Relaxed structures: amorphous Al0.5La0.5O1.09N0.27 on 4H-SiC

The learned potential PET-MAD made the insulator by melting and quenching. DFT then relaxed each cell, the stacks only partly.

A periodic stack with two interfaces, and hydrogen caps where the channel is cut (Al21C120H24La21N14O54Si120), relaxed in r2SCAN:
374
Lattice="9.2284 5.328 0 -9.2284 5.328 0 0 0 45.8813" pbc="T T T"
Si -4.596 2.722 -0.004
Si -1.52 2.678 0.007
Si 6.142 5.313 -0.004
Si 1.501 2.646 0.079
Si -6.153 5.328 0.074
Si -0.008 5.348 0.396
C -3.066 1.787 0.587
C -0.016 1.766 0.643
C -1.551 4.449 0.639
C 1.533 4.437 0.629
C 7.694 4.441 0.607
C -4.594 4.473 0.642
C 4.591 4.459 0.64
C -3.077 7.107 0.596
C -0.009 7.129 0.608
C 3.073 7.129 0.577
C 1.527 9.771 0.615
C 3.06 1.798 0.653
Si -0.004 1.759 2.519
Si 3.076 1.778 2.526
Si -4.611 4.45 2.513
Si 4.614 4.445 2.505
Si 7.689 4.439 2.485
Si -3.079 7.107 2.483
Si -0.005 7.118 2.541
Si 3.081 7.113 2.483
Si 6.156 7.097 2.495
Si 1.536 9.766 2.497
Si -1.549 4.44 2.557
Si 1.546 4.435 2.562
C -1.538 0.888 3.142
C 1.538 0.888 3.142
C -6.152 3.552 3.142
C -3.076 3.552 3.142
C 0 3.552 3.142
C 3.076 3.552 3.142
C 6.152 3.552 3.142
C -4.614 6.216 3.142
C -1.538 6.216 3.142
C 1.538 6.216 3.142
C 4.614 6.216 3.142
C 0 8.88 3.142
Si -1.538 0.888 5.036
Si 1.538 0.888 5.036
Si -6.152 3.552 5.036
Si -3.076 3.552 5.036
Si 0 3.552 5.036
Si 3.076 3.552 5.036
Si 6.152 3.552 5.036
Si -4.614 6.216 5.036
Si -1.538 6.216 5.036
Si 1.538 6.216 5.036
Si 4.614 6.216 5.036
Si 0 8.88 5.036
C -3.076 1.776 5.666
C 0 1.776 5.666
C 3.076 1.776 5.666
C -7.69 4.44 5.666
C -4.614 4.44 5.666
C -1.538 4.44 5.666
C 1.538 4.44 5.666
C 4.614 4.44 5.666
C 7.69 4.44 5.666
C -3.076 7.104 5.666
C 0 7.104 5.666
C 3.076 7.104 5.666
Si -3.076 1.776 7.554
Si 0 1.776 7.554
Si 3.076 1.776 7.554
Si -7.69 4.44 7.554
Si -4.614 4.44 7.554
Si -1.538 4.44 7.554
Si 1.538 4.44 7.554
Si 4.614 4.44 7.554
Si 7.69 4.44 7.554
Si -3.076 7.104 7.554
Si 0 7.104 7.554
Si 3.076 7.104 7.554
C 0 0 8.178
C -4.614 2.664 8.178
C -1.538 2.664 8.178
C 1.538 2.664 8.178
C 4.614 2.664 8.178
C -6.152 5.328 8.178
C -3.076 5.328 8.178
C 0 5.328 8.178
C 3.076 5.328 8.178
C 6.152 5.328 8.178
C -1.538 7.992 8.178
C 1.538 7.992 8.178
Si 0 0 10.071
Si -4.614 2.664 10.071
Si -1.538 2.664 10.071
Si 1.538 2.664 10.071
Si 4.614 2.664 10.071
Si -6.152 5.328 10.071
Si -3.076 5.328 10.071
Si 0 5.328 10.071
Si 3.076 5.328 10.071
Si 6.152 5.328 10.071
Si -1.538 7.992 10.071
Si 1.538 7.992 10.071
C -3.076 1.776 10.702
C 0 1.776 10.702
C 3.076 1.776 10.702
C -7.69 4.44 10.702
C -4.614 4.44 10.702
C -1.538 4.44 10.702
C 1.538 4.44 10.702
C 4.614 4.44 10.702
C 7.69 4.44 10.702
C -3.076 7.104 10.702
C 0 7.104 10.702
C 3.076 7.104 10.702
H -3.076 1.776 11.772
H 0 1.776 11.772
H 3.076 1.776 11.772
H -7.69 4.44 11.772
H -4.614 4.44 11.772
H -1.538 4.44 11.772
H 1.538 4.44 11.772
H 4.614 4.44 11.772
H 7.69 4.44 11.772
H -3.076 7.104 11.772
H 0 7.104 11.772
H 3.076 7.104 11.772
H -3.076 1.776 15.632
H 0 1.776 15.632
H 3.076 1.776 15.632
H -7.69 4.44 15.632
H -4.614 4.44 15.632
H -1.538 4.44 15.632
H 1.538 4.44 15.632
H 4.614 4.44 15.632
H 7.69 4.44 15.632
H -3.076 7.104 15.632
H 0 7.104 15.632
H 3.076 7.104 15.632
C -3.076 1.776 16.702
C 0 1.776 16.702
C 3.076 1.776 16.702
C -7.69 4.44 16.702
C -4.614 4.44 16.702
C -1.538 4.44 16.702
C 1.538 4.44 16.702
C 4.614 4.44 16.702
C 7.69 4.44 16.702
C -3.076 7.104 16.702
C 0 7.104 16.702
C 3.076 7.104 16.702
Si 0 0 17.333
Si -4.614 2.664 17.333
Si -1.538 2.664 17.333
Si 1.538 2.664 17.333
Si 4.614 2.664 17.333
Si -6.152 5.328 17.333
Si -3.076 5.328 17.333
Si 0 5.328 17.333
Si 3.076 5.328 17.333
Si 6.152 5.328 17.333
Si -1.538 7.992 17.333
Si 1.538 7.992 17.333
C 0 0 19.227
C -4.614 2.664 19.227
C -1.538 2.664 19.227
C 1.538 2.664 19.227
C 4.614 2.664 19.227
C -6.152 5.328 19.227
C -3.076 5.328 19.227
C 0 5.328 19.227
C 3.076 5.328 19.227
C 6.152 5.328 19.227
C -1.538 7.992 19.227
C 1.538 7.992 19.227
Si -3.076 1.776 19.85
Si 0 1.776 19.85
Si 3.076 1.776 19.85
Si -7.69 4.44 19.85
Si -4.614 4.44 19.85
Si -1.538 4.44 19.85
Si 1.538 4.44 19.85
Si 4.614 4.44 19.85
Si 7.69 4.44 19.85
Si -3.076 7.104 19.85
Si 0 7.104 19.85
Si 3.076 7.104 19.85
C -3.076 1.776 21.738
C 0 1.776 21.738
C 3.076 1.776 21.738
C -7.69 4.44 21.738
C -4.614 4.44 21.738
C -1.538 4.44 21.738
C 1.538 4.44 21.738
C 4.614 4.44 21.738
C 7.69 4.44 21.738
C -3.076 7.104 21.738
C 0 7.104 21.738
C 3.076 7.104 21.738
Si -1.538 0.888 22.369
Si 1.538 0.888 22.369
Si -6.152 3.552 22.369
Si -3.076 3.552 22.369
Si 0 3.552 22.369
Si 3.076 3.552 22.369
Si 6.152 3.552 22.369
Si -4.614 6.216 22.369
Si -1.538 6.216 22.369
Si 1.538 6.216 22.369
Si 4.614 6.216 22.369
Si 0 8.88 22.369
C -1.538 0.888 24.262
C 1.538 0.888 24.262
C -6.152 3.552 24.262
C -3.076 3.552 24.262
C 0 3.552 24.262
C 3.076 3.552 24.262
C 6.152 3.552 24.262
C -4.614 6.216 24.262
C -1.538 6.216 24.262
C 1.538 6.216 24.262
C 4.614 6.216 24.262
C 0 8.88 24.262
Si 0 1.773 24.909
Si -7.69 4.442 24.917
Si -4.618 4.437 24.912
Si -1.537 4.433 24.881
Si 1.544 4.44 24.88
Si 4.615 4.442 24.888
Si -6.154 7.095 24.908
Si -3.077 7.102 24.885
Si 0 7.099 24.879
Si 3.076 7.102 24.891
Si 6.156 7.098 24.875
Si -1.533 9.765 24.89
C -0.006 7.08 26.745
C 6.17 7.075 26.746
C 0 1.768 26.828
C -7.691 4.44 26.815
C -4.609 4.418 26.829
C -1.535 4.41 26.759
C 1.562 4.432 26.752
C 4.625 4.444 26.768
C -6.152 7.078 26.81
C -3.082 7.095 26.761
C 3.081 7.097 26.771
C -1.525 9.753 26.78
Si -1.544 7.973 27.343
Si -1.553 2.65 27.404
Si 1.553 2.667 27.381
Si 4.615 2.676 27.401
Si -3.048 5.319 27.393
Si 0.002 5.291 27.359
Si 3.105 5.331 27.41
Si 6.169 5.295 27.374
Si 4.633 7.939 27.363
Si 1.533 7.978 27.419
Si -6.155 5.3 27.487
Si -0.003 10.639 27.478
O 4.627 2.736 29.003
O 1.552 2.837 29.045
O -2.933 5.345 29.013
O 6.253 5.376 29.031
O 4.731 7.72 29.012
O -1.441 7.931 29.005
O -1.735 2.619 29.078
N 0.054 5.277 29.091
O 3.043 5.279 29.058
O 9.15 5.353 29.12
N 1.458 7.922 29.106
O -6.143 5.262 29.16
Al -0.002 7.031 29.62
Al 1.62 4.512 29.682
Al 6.156 6.978 29.785
La -4.397 6.464 30.487
La 3.028 8.448 30.571
La -1.558 4.438 30.749
La 1.195 1.225 30.816
La -1.537 9.569 30.767
O -3.928 3.867 31.222
O -0.483 6.985 31.306
O 1.61 4.52 31.446
O 6.461 6.481 31.453
O -3.298 8.425 31.628
O 1.418 9.707 31.846
O 3.102 1.871 31.966
N -0.386 2.594 32.095
La 3.9 4.124 32.411
O -3.042 5.856 32.638
Al 0.683 3.828 32.831
Al -1.871 1.852 32.928
Al -3.825 4.262 32.925
Al -0.099 7.008 33.011
Al -2.859 7.534 33.138
O 1.617 7.359 33.391
Al 1.981 9.145 33.448
O -5.467 4.102 33.594
O -0.288 5.247 33.623
N -1.267 8.183 33.81
N -2.653 3.255 33.937
O 7.668 5.769 33.936
O 1.982 3.549 33.972
O -4.279 8.063 34.014
O 4.124 5.412 34.492
Al -0.558 9.785 34.544
La -6.382 6.739 34.723
Al -1.679 4.596 34.84
N -7.985 4.691 34.816
La 1.986 5.637 35.132
La 5.827 4.134 35.647
O -3.028 5.505 35.591
La -4.511 3 35.758
O -0.629 4.125 36.195
O -1.084 9.844 36.309
O 1.486 1.859 36.589
O 5.877 6.623 36.797
N 2.803 7.136 36.766
N -4.847 7.809 36.784
La -0.882 1.523 36.867
Al -3.875 6.214 36.975
La 1.1 8.836 37.139
O -5.15 4.94 37.273
Al 2.74 2.457 37.704
La 4.101 5.684 38.094
O 2.244 4.15 38.257
La -0.1 5.033 38.315
O -2.767 6.059 38.422
N 0.007 7.286 38.709
Al -5.802 5.202 38.92
O 6.06 4.415 39.042
O -0.608 1.094 39.196
O 2.038 9.448 39.197
N -6.516 6.865 39.293
O -1.81 3.589 39.456
Al -2.96 4.879 39.723
La -1.935 7.923 39.837
O -4.61 4.604 40.057
Al -1.438 2.122 40.396
O 3.9 5.469 40.529
Al 5.692 5.123 40.576
La 1.7 7.413 40.554
La 2.474 3.418 40.735
La -8.224 5.659 40.73
O 0.811 5.219 40.982
O 6.351 6.661 41.045
O -2.384 5.683 41.204
O 0.056 8.786 41.615
N -0.143 2.42 41.725
O 5.914 3.853 41.756
O 3.344 8.254 41.9
O -6.373 6.738 42.042
La -4.693 4.736 42.536
La -0.812 4.827 42.591
La 4.372 6.444 42.867
Al -0.104 1.767 43.441
Al -0.057 8.934 43.402
Al -3.161 8.817 43.469
Al 3.038 1.832 43.701
N -0.003 0.049 44.045
N -1.568 8.08 44.065
N 4.56 2.672 44.152
O -2.896 5.211 44.179
O 6.028 5.171 44.241
O 2.901 5.34 44.226
O 1.294 8.063 44.204
O 1.472 2.544 44.268
O -1.285 2.804 44.266
O -4.51 2.862 44.266
O -6.11 5.491 44.331
Si -3.07 5.35 45.787
Si 3.064 5.346 45.83
Si 9.222 5.328 45.777
Si -1.571 8.002 45.773
Si 1.534 8.015 45.807
Si 4.61 2.685 45.86

A periodic stack with two interfaces, and hydrogen caps where the channel is cut (Al21C120H24La21N14O54Si120), relaxed in r2SCAN:
374
Lattice="9.2284 5.328 0 -9.2284 5.328 0 0 0 46.0624" pbc="T T T"
Si 1.551 2.686 0.005
Si 4.588 2.696 -0.004
Si 3.082 5.362 -0.003
Si -1.549 7.958 0.014
Si 4.589 8.003 0.012
Si 0.008 5.323 0.089
Si 6.166 5.281 0.113
Si 1.534 7.993 0.134
C 0.012 1.772 0.563
C 3.077 1.782 0.611
C -1.541 4.418 0.574
C -7.655 4.45 0.633
C -4.607 4.453 0.598
C -3.105 7.098 0.589
C 6.154 7.098 0.57
C 1.548 4.444 0.658
C 4.601 4.444 0.653
C -0.015 7.099 0.677
C 3.08 7.112 0.681
C -1.518 9.738 0.68
Si -3.071 1.78 2.489
Si -0.001 1.778 2.478
Si -7.68 4.447 2.517
Si -4.614 4.444 2.498
Si -1.541 4.428 2.488
Si 1.541 4.438 2.527
Si 4.607 4.439 2.529
Si -6.153 7.101 2.506
Si -3.084 7.103 2.501
Si -0.007 7.104 2.543
Si 3.081 7.101 2.538
Si -1.53 9.76 2.534
C -1.538 0.888 3.142
C 1.538 0.888 3.142
C -6.152 3.552 3.142
C -3.076 3.552 3.142
C 0 3.552 3.142
C 3.076 3.552 3.142
C 6.152 3.552 3.142
C -4.614 6.216 3.142
C -1.538 6.216 3.142
C 1.538 6.216 3.142
C 4.614 6.216 3.142
C 0 8.88 3.142
Si -1.538 0.888 5.036
Si 1.538 0.888 5.036
Si -6.152 3.552 5.036
Si -3.076 3.552 5.036
Si 0 3.552 5.036
Si 3.076 3.552 5.036
Si 6.152 3.552 5.036
Si -4.614 6.216 5.036
Si -1.538 6.216 5.036
Si 1.538 6.216 5.036
Si 4.614 6.216 5.036
Si 0 8.88 5.036
C -3.076 1.776 5.666
C 0 1.776 5.666
C 3.076 1.776 5.666
C -7.69 4.44 5.666
C -4.614 4.44 5.666
C -1.538 4.44 5.666
C 1.538 4.44 5.666
C 4.614 4.44 5.666
C 7.69 4.44 5.666
C -3.076 7.104 5.666
C 0 7.104 5.666
C 3.076 7.104 5.666
Si -3.076 1.776 7.554
Si 0 1.776 7.554
Si 3.076 1.776 7.554
Si -7.69 4.44 7.554
Si -4.614 4.44 7.554
Si -1.538 4.44 7.554
Si 1.538 4.44 7.554
Si 4.614 4.44 7.554
Si 7.69 4.44 7.554
Si -3.076 7.104 7.554
Si 0 7.104 7.554
Si 3.076 7.104 7.554
C 0 0 8.178
C -4.614 2.664 8.178
C -1.538 2.664 8.178
C 1.538 2.664 8.178
C 4.614 2.664 8.178
C -6.152 5.328 8.178
C -3.076 5.328 8.178
C 0 5.328 8.178
C 3.076 5.328 8.178
C 6.152 5.328 8.178
C -1.538 7.992 8.178
C 1.538 7.992 8.178
Si 0 0 10.071
Si -4.614 2.664 10.071
Si -1.538 2.664 10.071
Si 1.538 2.664 10.071
Si 4.614 2.664 10.071
Si -6.152 5.328 10.071
Si -3.076 5.328 10.071
Si 0 5.328 10.071
Si 3.076 5.328 10.071
Si 6.152 5.328 10.071
Si -1.538 7.992 10.071
Si 1.538 7.992 10.071
C -3.076 1.776 10.702
C 0 1.776 10.702
C 3.076 1.776 10.702
C -7.69 4.44 10.702
C -4.614 4.44 10.702
C -1.538 4.44 10.702
C 1.538 4.44 10.702
C 4.614 4.44 10.702
C 7.69 4.44 10.702
C -3.076 7.104 10.702
C 0 7.104 10.702
C 3.076 7.104 10.702
H -3.076 1.776 11.772
H 0 1.776 11.772
H 3.076 1.776 11.772
H -7.69 4.44 11.772
H -4.614 4.44 11.772
H -1.538 4.44 11.772
H 1.538 4.44 11.772
H 4.614 4.44 11.772
H 7.69 4.44 11.772
H -3.076 7.104 11.772
H 0 7.104 11.772
H 3.076 7.104 11.772
H -3.076 1.776 15.632
H 0 1.776 15.632
H 3.076 1.776 15.632
H -7.69 4.44 15.632
H -4.614 4.44 15.632
H -1.538 4.44 15.632
H 1.538 4.44 15.632
H 4.614 4.44 15.632
H 7.69 4.44 15.632
H -3.076 7.104 15.632
H 0 7.104 15.632
H 3.076 7.104 15.632
C -3.076 1.776 16.702
C 0 1.776 16.702
C 3.076 1.776 16.702
C -7.69 4.44 16.702
C -4.614 4.44 16.702
C -1.538 4.44 16.702
C 1.538 4.44 16.702
C 4.614 4.44 16.702
C 7.69 4.44 16.702
C -3.076 7.104 16.702
C 0 7.104 16.702
C 3.076 7.104 16.702
Si 0 0 17.333
Si -4.614 2.664 17.333
Si -1.538 2.664 17.333
Si 1.538 2.664 17.333
Si 4.614 2.664 17.333
Si -6.152 5.328 17.333
Si -3.076 5.328 17.333
Si 0 5.328 17.333
Si 3.076 5.328 17.333
Si 6.152 5.328 17.333
Si -1.538 7.992 17.333
Si 1.538 7.992 17.333
C 0 0 19.227
C -4.614 2.664 19.227
C -1.538 2.664 19.227
C 1.538 2.664 19.227
C 4.614 2.664 19.227
C -6.152 5.328 19.227
C -3.076 5.328 19.227
C 0 5.328 19.227
C 3.076 5.328 19.227
C 6.152 5.328 19.227
C -1.538 7.992 19.227
C 1.538 7.992 19.227
Si -3.076 1.776 19.85
Si 0 1.776 19.85
Si 3.076 1.776 19.85
Si -7.69 4.44 19.85
Si -4.614 4.44 19.85
Si -1.538 4.44 19.85
Si 1.538 4.44 19.85
Si 4.614 4.44 19.85
Si 7.69 4.44 19.85
Si -3.076 7.104 19.85
Si 0 7.104 19.85
Si 3.076 7.104 19.85
C -3.076 1.776 21.738
C 0 1.776 21.738
C 3.076 1.776 21.738
C -7.69 4.44 21.738
C -4.614 4.44 21.738
C -1.538 4.44 21.738
C 1.538 4.44 21.738
C 4.614 4.44 21.738
C 7.69 4.44 21.738
C -3.076 7.104 21.738
C 0 7.104 21.738
C 3.076 7.104 21.738
Si -1.538 0.888 22.369
Si 1.538 0.888 22.369
Si -6.152 3.552 22.369
Si -3.076 3.552 22.369
Si 0 3.552 22.369
Si 3.076 3.552 22.369
Si 6.152 3.552 22.369
Si -4.614 6.216 22.369
Si -1.538 6.216 22.369
Si 1.538 6.216 22.369
Si 4.614 6.216 22.369
Si 0 8.88 22.369
C -1.538 0.888 24.262
C 1.538 0.888 24.262
C -6.152 3.552 24.262
C -3.076 3.552 24.262
C 0 3.552 24.262
C 3.076 3.552 24.262
C 6.152 3.552 24.262
C -4.614 6.216 24.262
C -1.538 6.216 24.262
C 1.538 6.216 24.262
C 4.614 6.216 24.262
C 0 8.88 24.262
Si 3.081 1.784 24.815
Si -0.017 1.781 24.891
Si -4.604 4.429 24.867
Si 1.529 4.434 24.934
Si 4.61 4.439 24.883
Si 7.687 4.441 24.881
Si -1.533 4.453 24.902
Si -3.065 7.1 24.875
Si 0.012 7.101 24.916
Si 3.074 7.094 24.937
Si 6.158 7.099 24.911
Si 1.523 9.769 24.871
C 4.592 4.419 26.746
C 7.673 4.43 26.744
C -6.13 7.094 26.688
C -3.068 7.089 26.741
C -3.048 1.77 26.815
C -0.038 1.784 26.764
C -4.604 4.41 26.83
C -7.728 4.474 26.84
C -1.546 4.481 26.779
C 0.028 7.127 26.788
C 3.077 7.099 26.837
C 1.518 4.393 26.853
Si -6.148 5.323 27.008
Si 6.136 5.289 27.345
Si -4.591 7.951 27.314
Si 1.536 2.555 27.389
Si -1.527 2.734 27.417
Si -3.074 5.356 27.432
Si 9.12 5.369 27.449
Si -1.545 7.994 27.387
Si 3.054 5.299 27.496
Si 0.004 5.367 27.494
Si 4.638 7.928 27.506
Si 1.561 8.017 27.531
O 1.675 2.076 28.937
O 6.031 5.12 28.985
O -4.601 7.901 28.952
O -1.545 7.982 28.997
O -1.477 2.994 29.073
O -3.07 5.346 29.085
O 8.935 5.457 29.07
O 4.775 7.871 29.108
N 3.14 5.161 29.188
N -0.096 5.509 29.217
N 1.504 8.185 29.231
Al 4.633 4.225 29.596
Al -0.081 7.374 29.741
Al -1.606 4.661 29.839
La -7.586 5.304 30.392
La 1.589 3.744 30.596
La 7.173 6.475 30.618
La 3.284 7.134 30.716
La -4.139 6.662 31.217
O 4.564 3.767 31.252
O -5.51 4.329 31.406
O -0.331 7.646 31.469
O 2.743 1.685 31.616
N -1.677 4.924 31.695
O 7.264 4.61 31.959
N -0.275 2.216 32.052
N 1.484 5.505 32.076
O 5.159 6.218 32.136
Al -0.279 6.059 32.181
Al 5.596 4.368 32.552
Al -1.405 3.452 32.748
O -7.707 4.794 32.947
Al -6.084 4.094 33.03
O -3.475 7.827 33.131
O 2.86 7.717 33.372
La -0.605 9.226 33.472
La 1.498 1.759 33.614
Al 1.798 6.333 33.618
O 0.02 6.7 33.971
N -2.381 3.112 34.27
O -4.963 4.592 34.333
O 5.669 4.709 34.36
La 4.855 6.79 34.51
O -0.306 0.703 34.949
O 2.462 5.506 34.986
O 0.314 3.385 35.098
Al -3.231 4.486 35.159
Al -1.088 2.283 35.332
O -2.387 6.015 35.315
La -3.736 8.011 35.404
Al -0.801 6.69 35.564
O -6.07 6.593 35.76
O -1.208 8.393 35.834
Al 1.261 4.61 35.901
Al -5.659 4.819 36.033
O 2.091 9.368 36.542
O 0.295 5.897 36.676
N -4.046 4.248 36.831
O -1.855 1.968 36.861
O 4.462 6.807 36.907
La -0.165 10.236 37.135
Al 2.774 2.185 37.221
O 2.101 3.789 37.168
Al -3.45 2.551 37.442
La 2.292 7.185 37.743
O -4.823 7.744 37.84
O 1.496 1.422 38.208
O 0.561 9.003 38.888
La -3.047 6.163 39.118
O -3.173 2.171 39.166
La 0.733 3.676 39.235
O -1.431 4.434 39.245
O -2.497 8.369 39.426
O 2.238 5.382 39.474
O 3.34 8.348 39.471
La -6.713 5.148 39.613
La 4.598 3.805 39.848
Al -2.144 3.166 40.249
Al 4.706 7.743 40.312
O -4.903 6.582 40.434
La -0.584 8.342 40.929
O -0.662 2.666 41.063
O 4.292 6.234 41.111
Al 2.577 5.6 41.239
N -3.536 3.509 41.449
O -7.771 4.896 41.544
O -2.183 6.483 41.532
N 2.945 3.775 41.745
N 1.361 6.722 42.019
O 7.48 4.625 42.137
La -4.16 6.592 42.73
La 0.487 1.38 42.882
La -1.336 4.61 42.852
La 2.77 8.888 42.955
La 5.854 6.786 43.08
Al 3.032 3.75 43.593
Al 1.481 6.262 43.768
Al -1.521 9.614 43.839
N -1.508 2.606 44.146
O -6.091 5.397 44.333
N 3.006 5.401 44.342
O 1.689 2.796 44.395
O 4.418 2.824 44.382
O -3.041 5.363 44.361
O -1.608 7.975 44.425
O 4.479 8.038 44.434
N -0.01 10.444 44.362
O 6.258 5.064 44.544
O 0.105 5.425 44.495
O 1.516 7.858 44.558
Si -1.521 2.634 45.873
Si -6.133 5.35 46.003
Si -3.071 5.32 46.015
Si 0.024 10.618 46.043
